Relaxed structures: Cs2LuAgF6

Films of Cs2LuAgF6 with (110) faces were cut to different thicknesses. Each has the bulk's composition, and bare surfaces. The in-plane lattice was held at the bulk's, and all atoms relaxed.

Cs2LuAgF6 (Fm-3m), relaxed in r2SCAN (VASP):
{"group": "Fm-3m", "cell": {"a": 9.161}, "sites": [["Ag", "4a", 0, 0, 0], ["Cs", "8c", 0.25, 0.25, 0.25], ["F", "24e", 0, 0, 0.2669], ["Lu", "4b", 0, 0, 0.5]]}

Cs2LuAgF6 (Fm-3m), relaxed in PBEsol (GPAW):
{"group": "Fm-3m", "cell": {"a": 9.112}, "sites": [["Ag", "4a", 0, 0, 0], ["Cs", "8c", 0.25, 0.25, 0.25], ["F", "24e", 0, 0, 0.2666], ["Lu", "4b", 0, 0, 0.5]]}

The (110) surface of Cs2LuAgF6 (Fm-3m), 6.4 Å film, relaxed in r2SCAN (VASP):
20
Lattice="6.4779 0 0 0 9.1612 0 0 0 19.23" pbc="T T F"
F 1.566 0 6.778
F 4.912 0 6.778
Cs 0 2.184 7.948
Cs 0 6.978 7.948
Lu 3.239 0 7.998
F 3.239 2.197 8.109
F 3.239 6.964 8.109
Ag 3.239 4.581 8.165
F 1.396 4.581 9.549
F 5.082 4.581 9.549
F 1.843 0 9.681
F 4.634 0 9.681
Ag 0 0 11.065
F 0 2.384 11.121
F 0 6.777 11.121
Lu 0 4.581 11.232
Cs 3.239 2.397 11.282
Cs 3.239 6.764 11.282
F 1.673 4.581 12.452
F 4.805 4.581 12.452

The (110) surface of Cs2LuAgF6 (Fm-3m), 6.4 Å film, relaxed in PBEsol (GPAW):
20
Lattice="6.4432 0 0 0 9.112 0 0 0 19.23" pbc="T T F"
F 1.55 0 6.816
F 4.893 0 6.816
Lu 3.222 0 8.018
Cs 0 2.164 7.967
Cs 0 6.948 7.967
F 3.222 2.187 8.118
F 3.222 6.925 8.118
Ag 3.222 4.556 8.183
F 1.371 4.556 9.516
F 5.072 4.556 9.516
F 1.85 0 9.714
F 4.593 0 9.714
Ag 0 0 11.047
F 0 2.369 11.112
F 0 6.743 11.112
Lu 0 4.556 11.212
Cs 3.222 2.392 11.263
Cs 3.222 6.72 11.263
F 1.672 4.556 12.414
F 4.772 4.556 12.414

The (110) surface of Cs2LuAgF6 (Fm-3m), 9.7 Å film, relaxed in r2SCAN (VASP):
30
Lattice="6.4779 0 0 0 9.1612 0 0 0 22.4503" pbc="T T F"
F 1.575 0 6.661
F 4.903 0 6.661
Lu 3.239 0 7.894
Cs 0 2.109 7.962
F 3.239 2.209 8.031
F 3.239 6.952 8.031
Cs 0 7.052 7.962
Ag 3.239 4.581 8.147
F 1.784 0 9.529
F 4.694 0 9.529
F 1.478 4.581 9.683
F 5 4.581 9.683
Ag 0 0 11.225
Cs 3.239 2.18 11.225
F 0 2.449 11.225
Lu 0 4.581 11.225
F 0 6.713 11.225
Cs 3.239 6.982 11.225
F 1.478 4.581 12.768
F 5 4.581 12.768
F 1.784 0 12.921
F 4.694 0 12.921
Ag 3.239 4.581 14.303
F 3.239 2.209 14.419
F 3.239 6.952 14.419
Cs 0 2.109 14.489
Cs 0 7.052 14.489
Lu 3.239 0 14.556
F 1.575 0 15.789
F 4.903 0 15.789

The (110) surface of Cs2LuAgF6 (Fm-3m), 9.7 Å film, relaxed in PBEsol (GPAW):
30
Lattice="6.4432 0 0 0 9.112 0 0 0 22.4503" pbc="T T F"
F 1.56 0 6.693
F 4.883 0 6.693
Lu 3.222 0 7.91
Cs 0 2.077 7.998
Cs 0 7.035 7.998
F 3.222 2.203 8.054
F 3.222 6.909 8.054
Ag 3.222 4.556 8.17
F 1.776 0 9.548
F 4.667 0 9.548
F 1.464 4.556 9.683
F 4.98 4.556 9.683
Ag 0 0 11.225
Cs 3.222 2.155 11.225
F 0 2.433 11.225
Lu 0 4.556 11.225
F 0 6.679 11.225
Cs 3.222 6.957 11.225
F 1.464 4.556 12.768
F 4.98 4.556 12.768
F 1.776 0 12.903
F 4.667 0 12.903
Ag 3.222 4.556 14.28
F 3.222 2.203 14.397
F 3.222 6.909 14.397
Lu 3.222 0 14.54
Cs 0 2.077 14.453
Cs 0 7.035 14.453
F 1.56 0 15.757
F 4.883 0 15.757

The (110) surface of Cs2LuAgF6 (Fm-3m), 12.9 Å film, relaxed in r2SCAN (VASP):
40
Lattice="6.4779 0 0 0 9.1612 0 0 0 25.6706" pbc="T T F"
F 1.578 0 6.695
F 4.9 0 6.695
Lu 3.239 0 7.934
Cs 0 2.113 7.962
Cs 0 7.048 7.962
F 3.239 2.206 8.057
Ag 3.239 4.581 8.11
F 3.239 6.955 8.057
F 1.792 0 9.574
F 4.686 0 9.574
F 1.459 4.581 9.608
F 5.019 4.581 9.608
Ag 0 0 11.225
Cs 3.239 2.233 11.233
F 0 2.446 11.184
Lu 0 4.581 11.173
F 0 6.715 11.184
Cs 3.239 6.928 11.233
F 1.53 4.581 12.656
F 4.948 4.581 12.656
F 1.709 0 13.015
F 4.769 0 13.015
Cs 0 2.347 14.438
Ag 3.239 4.581 14.445
Cs 0 6.814 14.438
Lu 3.239 0 14.497
F 3.239 2.135 14.486
F 3.239 7.027 14.486
F 1.78 0 16.062
F 4.698 0 16.062
F 1.447 4.581 16.096
F 5.031 4.581 16.096
Ag 0 0 17.56
F 0 2.375 17.613
F 0 6.787 17.613
Cs 3.239 2.468 17.709
Lu 0 4.581 17.736
Cs 3.239 6.694 17.709
F 1.661 4.581 18.975
F 4.817 4.581 18.975

The (110) surface of Cs2LuAgF6 (Fm-3m), 12.9 Å film, relaxed in PBEsol (GPAW):
40
Lattice="6.4432 0 0 0 9.112 0 0 0 25.6706" pbc="T T F"
F 1.565 0 6.694
F 4.878 0 6.694
Lu 3.222 0 7.919
Cs 0 2.08 7.982
Cs 0 7.032 7.982
F 3.222 2.201 8.052
Ag 3.222 4.556 8.137
F 3.222 6.911 8.052
F 1.781 0 9.561
F 4.662 0 9.561
F 1.449 4.556 9.625
F 4.995 4.556 9.625
Ag 0 0 11.22
Cs 3.222 2.209 11.226
F 0 2.43 11.203
Lu 0 4.556 11.188
F 0 6.682 11.203
Cs 3.222 6.903 11.226
F 1.518 4.556 12.674
F 4.925 4.556 12.674
F 1.704 0 12.996
F 4.74 0 12.996
Cs 0 2.347 14.445
Cs 0 6.765 14.445
Lu 3.222 0 14.482
F 3.222 2.126 14.468
Ag 3.222 4.556 14.45
F 3.222 6.986 14.468
F 1.773 0 16.046
F 4.67 0 16.046
F 1.44 4.556 16.109
F 5.003 4.556 16.109
Ag 0 0 17.534
F 0 2.355 17.618
F 0 6.757 17.618
Cs 3.222 2.476 17.688
Cs 3.222 6.636 17.688
Lu 0 4.556 17.751
F 1.656 4.556 18.977
F 4.787 4.556 18.977
